Relaxed structures from a DFT study of CF3C(O)CC(O)CF2O adsorbed on Cu(111)

They can include metastable forms and reference structures, such as a clean host or a free molecule. Learned potentials proposed many of the starting structures, and made any amorphous part.

A slab (C5Cu100F5O3), relaxed in rev-vdW-DF2 with the first 50 atoms held:
113
Lattice="12.7551 0 0 -6.3776 11.0463 0 0 0 25" pbc="T T F"
Cu 1.275 0.736 6
Cu 3.826 0.736 6
Cu 6.378 0.736 6
Cu 8.929 0.736 6
Cu 11.48 0.736 6
Cu 0 2.946 6
Cu 2.551 2.946 6
Cu 5.102 2.946 6
Cu 7.653 2.946 6
Cu 10.204 2.946 6
Cu -1.276 5.155 6
Cu 1.275 5.155 6
Cu 3.826 5.155 6
Cu 6.378 5.155 6
Cu 8.929 5.155 6
Cu -2.551 7.364 6
Cu 0 7.364 6
Cu 2.551 7.364 6
Cu 5.102 7.364 6
Cu 7.653 7.364 6
Cu -3.827 9.573 6
Cu -1.276 9.573 6
Cu 1.275 9.573 6
Cu 3.826 9.573 6
Cu 6.378 9.573 6
Cu 0 0 8.083
Cu 2.551 0 8.083
Cu 5.102 0 8.083
Cu 7.653 0 8.083
Cu 10.204 0 8.083
Cu -1.276 2.209 8.083
Cu 1.276 2.209 8.083
Cu 3.826 2.209 8.083
Cu 6.378 2.209 8.083
Cu 8.929 2.209 8.083
Cu -2.551 4.418 8.083
Cu 0 4.418 8.083
Cu 2.551 4.418 8.083
Cu 5.102 4.418 8.083
Cu 7.653 4.418 8.083
Cu -3.827 6.628 8.083
Cu -1.276 6.628 8.083
Cu 1.275 6.628 8.083
Cu 3.826 6.628 8.083
Cu 6.378 6.628 8.083
Cu -5.102 8.837 8.083
Cu -2.551 8.837 8.083
Cu 0 8.837 8.083
Cu 2.551 8.837 8.083
Cu 5.102 8.837 8.083
Cu -0.017 1.483 10.144
Cu 2.536 1.477 10.135
Cu -1.277 3.689 10.141
Cu 1.264 3.688 10.14
Cu 3.816 3.673 10.132
Cu 6.376 3.678 10.144
Cu 8.933 3.684 10.145
Cu -2.545 5.898 10.145
Cu 2.548 5.89 10.15
Cu 5.103 5.891 10.146
Cu 7.656 5.896 10.147
Cu -3.822 8.106 10.146
Cu 6.381 8.109 10.142
Cu -5.113 10.323 10.139
Cu -2.555 10.31 10.146
Cu 5.099 10.315 10.137
Cu 5.114 1.458 10.164
Cu 7.656 1.466 10.175
Cu 10.174 1.463 10.188
Cu -0.005 5.929 10.191
Cu -1.258 8.114 10.189
Cu 1.285 8.079 10.167
Cu 3.817 8.095 10.155
Cu 0.001 10.304 10.189
Cu 2.537 10.315 10.175
Cu 11.482 0.746 12.215
Cu 1.247 0.752 12.209
Cu 3.764 0.787 12.187
Cu 6.329 0.812 12.231
Cu -0.016 2.953 12.212
Cu 2.527 2.954 12.207
Cu 5.087 2.971 12.195
Cu 7.665 3.018 12.184
Cu 10.211 2.969 12.205
Cu 1.262 5.125 12.19
Cu 3.859 5.104 12.182
Cu -1.277 5.17 12.213
Cu 6.389 5.165 12.213
Cu 8.938 5.168 12.212
Cu -2.581 7.348 12.202
Cu 2.665 7.277 12.225
Cu 5.166 7.359 12.191
Cu 7.659 7.363 12.212
Cu 1.351 9.482 12.187
Cu -3.901 9.58 12.189
Cu -1.426 9.59 12.21
Cu 3.885 9.574 12.183
Cu 6.373 9.584 12.212
Cu 8.957 0.733 12.32
Cu -0.017 7.388 12.384
O 7.578 0.74 13.848
C 0.767 8.555 13.937
O -1.081 10.066 14.105
O 2.621 7.087 14.219
C 0.12 9.745 14.383
C 1.699 7.82 14.694
C 0.98 10.946 14.885
F 2.183 10.514 15.412
F 6.707 0.55 15.896
C 1.546 7.678 16.227
F 1.141 6.415 16.51
F 0.631 8.524 16.747
F 2.719 7.889 16.849

A slab (C5Cu100F5O3), relaxed in rev-vdW-DF2 with the first 50 atoms held:
113
Lattice="12.7551 0 0 -6.3776 11.0463 0 0 0 25" pbc="T T F"
Cu 1.275 0.736 6
Cu 3.826 0.736 6
Cu 6.378 0.736 6
Cu 8.929 0.736 6
Cu 11.48 0.736 6
Cu 0 2.946 6
Cu 2.551 2.946 6
Cu 5.102 2.946 6
Cu 7.653 2.946 6
Cu 10.204 2.946 6
Cu -1.276 5.155 6
Cu 1.275 5.155 6
Cu 3.826 5.155 6
Cu 6.378 5.155 6
Cu 8.929 5.155 6
Cu -2.551 7.364 6
Cu 0 7.364 6
Cu 2.551 7.364 6
Cu 5.102 7.364 6
Cu 7.653 7.364 6
Cu -3.827 9.573 6
Cu -1.276 9.573 6
Cu 1.275 9.573 6
Cu 3.826 9.573 6
Cu 6.378 9.573 6
Cu 0 0 8.083
Cu 2.551 0 8.083
Cu 5.102 0 8.083
Cu 7.653 0 8.083
Cu 10.204 0 8.083
Cu -1.276 2.209 8.083
Cu 1.276 2.209 8.083
Cu 3.826 2.209 8.083
Cu 6.378 2.209 8.083
Cu 8.929 2.209 8.083
Cu -2.551 4.418 8.083
Cu 0 4.418 8.083
Cu 2.551 4.418 8.083
Cu 5.102 4.418 8.083
Cu 7.653 4.418 8.083
Cu -3.827 6.628 8.083
Cu -1.276 6.628 8.083
Cu 1.275 6.628 8.083
Cu 3.826 6.628 8.083
Cu 6.378 6.628 8.083
Cu -5.102 8.837 8.083
Cu -2.551 8.837 8.083
Cu 0 8.837 8.083
Cu 2.551 8.837 8.083
Cu 5.102 8.837 8.083
Cu 0.007 1.474 10.141
Cu 2.554 1.477 10.147
Cu 5.105 1.478 10.142
Cu 10.202 1.454 10.146
Cu 1.279 3.693 10.14
Cu 3.821 3.692 10.142
Cu 8.933 3.657 10.136
Cu -0.001 5.901 10.137
Cu 2.538 5.91 10.14
Cu 1.262 8.117 10.144
Cu 3.811 8.111 10.135
Cu -5.1 10.304 10.144
Cu -2.546 10.309 10.145
Cu -0.003 10.311 10.141
Cu 5.097 10.297 10.135
Cu 7.658 1.493 10.196
Cu -1.281 3.676 10.152
Cu 6.374 3.7 10.164
Cu -2.563 5.893 10.177
Cu 5.097 5.895 10.152
Cu 7.653 5.88 10.2
Cu -3.823 8.087 10.18
Cu -1.304 8.088 10.189
Cu 6.396 8.082 10.171
Cu 2.541 10.339 10.179
Cu 1.298 0.741 12.215
Cu 3.829 0.74 12.213
Cu 6.356 0.737 12.204
Cu 11.55 0.687 12.17
Cu 0.062 2.938 12.2
Cu 2.547 2.946 12.212
Cu 5.041 2.93 12.194
Cu 10.342 2.881 12.183
Cu 9.015 5.023 12.181
Cu -1.208 5.144 12.192
Cu 1.273 5.167 12.213
Cu 3.747 5.167 12.192
Cu 6.216 5.187 12.234
Cu 0.01 7.375 12.214
Cu 2.527 7.387 12.208
Cu 5.043 7.416 12.19
Cu -3.813 9.629 12.184
Cu -1.271 9.584 12.208
Cu 1.264 9.59 12.217
Cu 3.815 9.587 12.21
Cu 6.376 9.587 12.202
Cu 8.927 0.732 12.298
Cu 7.547 2.986 12.253
Cu -2.514 7.343 12.319
Cu 7.615 7.419 12.252
O 9.668 2.012 13.936
C 8.405 4.034 13.867
O -3.864 7.23 13.858
O 6.585 5.534 14.193
C 7.791 5.215 14.406
C 8.97 2.959 14.517
C 8.698 6.38 14.892
F -2.852 5.899 15.362
F 8.105 7.027 15.94
C 8.737 2.696 16.009
F 7.997 1.57 16.171
F 9.909 2.518 16.649
F 8.079 3.711 16.613

A slab (C5Cu100F5O3), relaxed in rev-vdW-DF2 with the first 50 atoms held:
113
Lattice="12.7551 0 0 -6.3776 11.0463 0 0 0 25" pbc="T T F"
Cu 1.275 0.736 6
Cu 3.826 0.736 6
Cu 6.378 0.736 6
Cu 8.929 0.736 6
Cu 11.48 0.736 6
Cu 0 2.946 6
Cu 2.551 2.946 6
Cu 5.102 2.946 6
Cu 7.653 2.946 6
Cu 10.204 2.946 6
Cu -1.276 5.155 6
Cu 1.275 5.155 6
Cu 3.826 5.155 6
Cu 6.378 5.155 6
Cu 8.929 5.155 6
Cu -2.551 7.364 6
Cu 0 7.364 6
Cu 2.551 7.364 6
Cu 5.102 7.364 6
Cu 7.653 7.364 6
Cu -3.827 9.573 6
Cu -1.276 9.573 6
Cu 1.275 9.573 6
Cu 3.826 9.573 6
Cu 6.378 9.573 6
Cu 0 0 8.083
Cu 2.551 0 8.083
Cu 5.102 0 8.083
Cu 7.653 0 8.083
Cu 10.204 0 8.083
Cu -1.276 2.209 8.083
Cu 1.276 2.209 8.083
Cu 3.826 2.209 8.083
Cu 6.378 2.209 8.083
Cu 8.929 2.209 8.083
Cu -2.551 4.418 8.083
Cu 0 4.418 8.083
Cu 2.551 4.418 8.083
Cu 5.102 4.418 8.083
Cu 7.653 4.418 8.083
Cu -3.827 6.628 8.083
Cu -1.276 6.628 8.083
Cu 1.275 6.628 8.083
Cu 3.826 6.628 8.083
Cu 6.378 6.628 8.083
Cu -5.102 8.837 8.083
Cu -2.551 8.837 8.083
Cu 0 8.837 8.083
Cu 2.551 8.837 8.083
Cu 5.102 8.837 8.083
Cu 0.014 1.476 10.129
Cu 5.102 1.482 10.141
Cu 10.191 1.481 10.128
Cu 3.821 3.682 10.14
Cu 6.372 3.687 10.145
Cu 2.548 5.887 10.138
Cu 5.1 5.891 10.143
Cu 7.644 5.898 10.137
Cu -3.832 8.099 10.142
Cu -1.276 8.105 10.15
Cu 1.279 8.101 10.139
Cu 3.824 8.096 10.146
Cu -2.551 10.318 10.147
Cu 0.001 10.317 10.146
Cu 5.107 10.296 10.14
Cu 2.535 1.465 10.179
Cu 7.668 1.473 10.178
Cu -1.281 3.693 10.173
Cu 1.25 3.675 10.179
Cu 8.931 3.685 10.156
Cu -2.536 5.884 10.18
Cu -0.016 5.887 10.175
Cu 6.374 8.123 10.186
Cu -5.111 10.311 10.18
Cu 2.557 10.326 10.169
Cu 11.487 0.727 12.057
Cu 3.858 0.746 12.208
Cu 6.372 0.746 12.212
Cu 2.555 2.966 12.211
Cu 5.093 2.957 12.21
Cu 7.619 2.969 12.214
Cu 10.139 2.99 12.221
Cu 1.299 5.165 12.197
Cu 3.825 5.156 12.207
Cu 6.362 5.16 12.213
Cu 8.887 5.188 12.195
Cu 5.092 7.34 12.215
Cu -2.555 7.393 12.204
Cu 0.015 7.407 12.197
Cu 2.542 7.354 12.206
Cu 7.653 7.362 12.212
Cu 3.808 9.514 12.196
Cu -3.78 9.556 12.185
Cu -1.265 9.588 12.215
Cu 1.263 9.572 12.197
Cu 8.89 0.746 12.289
Cu 1.349 0.763 12.272
Cu -0.023 2.932 12.258
Cu -1.258 5.226 12.296
Cu 6.362 9.517 12.309
C -1.466 2.548 13.834
O -5.97 10.873 13.818
O 10.259 0.388 13.952
C 11.232 1.171 14.257
O -1.205 4.885 14.254
C -1.326 3.679 14.655
C 12.489 0.436 14.817
F 0.559 1.34 15.449
F 5.725 10.573 15.76
C -1.443 3.583 16.194
F 10.955 2.346 16.615
F -2.382 4.447 16.637
F -0.27 3.903 16.777

A slab (C5Cu100F5O3), relaxed in rev-vdW-DF2 with the first 50 atoms held:
113
Lattice="12.7551 0 0 -6.3776 11.0463 0 0 0 25" pbc="T T F"
Cu 1.275 0.736 6
Cu 3.826 0.736 6
Cu 6.378 0.736 6
Cu 8.929 0.736 6
Cu 11.48 0.736 6
Cu 0 2.946 6
Cu 2.551 2.946 6
Cu 5.102 2.946 6
Cu 7.653 2.946 6
Cu 10.204 2.946 6
Cu -1.276 5.155 6
Cu 1.275 5.155 6
Cu 3.826 5.155 6
Cu 6.378 5.155 6
Cu 8.929 5.155 6
Cu -2.551 7.364 6
Cu 0 7.364 6
Cu 2.551 7.364 6
Cu 5.102 7.364 6
Cu 7.653 7.364 6
Cu -3.827 9.573 6
Cu -1.276 9.573 6
Cu 1.275 9.573 6
Cu 3.826 9.573 6
Cu 6.378 9.573 6
Cu 0 0 8.083
Cu 2.551 0 8.083
Cu 5.102 0 8.083
Cu 7.653 0 8.083
Cu 10.204 0 8.083
Cu -1.276 2.209 8.083
Cu 1.276 2.209 8.083
Cu 3.826 2.209 8.083
Cu 6.378 2.209 8.083
Cu 8.929 2.209 8.083
Cu -2.551 4.418 8.083
Cu 0 4.418 8.083
Cu 2.551 4.418 8.083
Cu 5.102 4.418 8.083
Cu 7.653 4.418 8.083
Cu -3.827 6.628 8.083
Cu -1.276 6.628 8.083
Cu 1.275 6.628 8.083
Cu 3.826 6.628 8.083
Cu 6.378 6.628 8.083
Cu -5.102 8.837 8.083
Cu -2.551 8.837 8.083
Cu 0 8.837 8.083
Cu 2.551 8.837 8.083
Cu 5.102 8.837 8.083
Cu 2.547 1.461 10.134
Cu 7.651 1.478 10.148
Cu 10.208 1.484 10.148
Cu 3.825 3.648 10.135
Cu 8.933 3.692 10.146
Cu -2.556 5.899 10.137
Cu 2.546 5.915 10.137
Cu -3.833 8.092 10.136
Cu -1.281 8.107 10.142
Cu -5.101 10.29 10.126
Cu -2.553 10.303 10.137
Cu -0.012 10.321 10.14
Cu 2.547 10.322 10.14
Cu 5.111 10.318 10.137
Cu 0.011 1.494 10.162
Cu 5.104 1.495 10.186
Cu -1.254 3.689 10.175
Cu 1.278 3.709 10.179
Cu 6.364 3.684 10.182
Cu 0.011 5.904 10.17
Cu 5.08 5.875 10.191
Cu 7.623 5.878 10.179
Cu 1.285 8.11 10.171
Cu 3.827 8.099 10.167
Cu 6.354 8.082 10.17
Cu 3.706 5.016 12.113
Cu 1.265 0.648 12.166
Cu 3.842 0.694 12.201
Cu 6.389 0.744 12.219
Cu 8.937 0.762 12.216
Cu 11.483 0.753 12.204
Cu 2.522 2.804 12.185
Cu 7.707 2.933 12.187
Cu 10.22 2.963 12.219
Cu -1.287 5.191 12.207
Cu 8.953 5.167 12.205
Cu -2.556 7.38 12.21
Cu -0.037 7.434 12.218
Cu 7.673 7.383 12.208
Cu -3.82 9.559 12.203
Cu -1.282 9.588 12.214
Cu 1.259 9.635 12.206
Cu 6.375 9.578 12.2
Cu 3.832 9.66 12.171
Cu 5.111 2.898 12.33
Cu -0.017 2.955 12.266
Cu 6.428 5.191 12.271
Cu 1.239 5.307 12.274
Cu 5.127 7.404 12.255
Cu 2.52 7.501 12.255
O 3.864 6.971 13.846
O 5.592 4.343 13.869
C 2.529 4.994 13.875
O 1.358 2.927 13.988
C 3.662 5.738 14.235
C 1.855 3.979 14.549
C 4.888 4.979 14.827
F 5.684 5.868 15.505
F 4.447 4.061 15.757
C 1.452 4.133 16.029
F 0.099 4.233 16.105
F 1.976 5.234 16.6
F 1.828 3.056 16.743
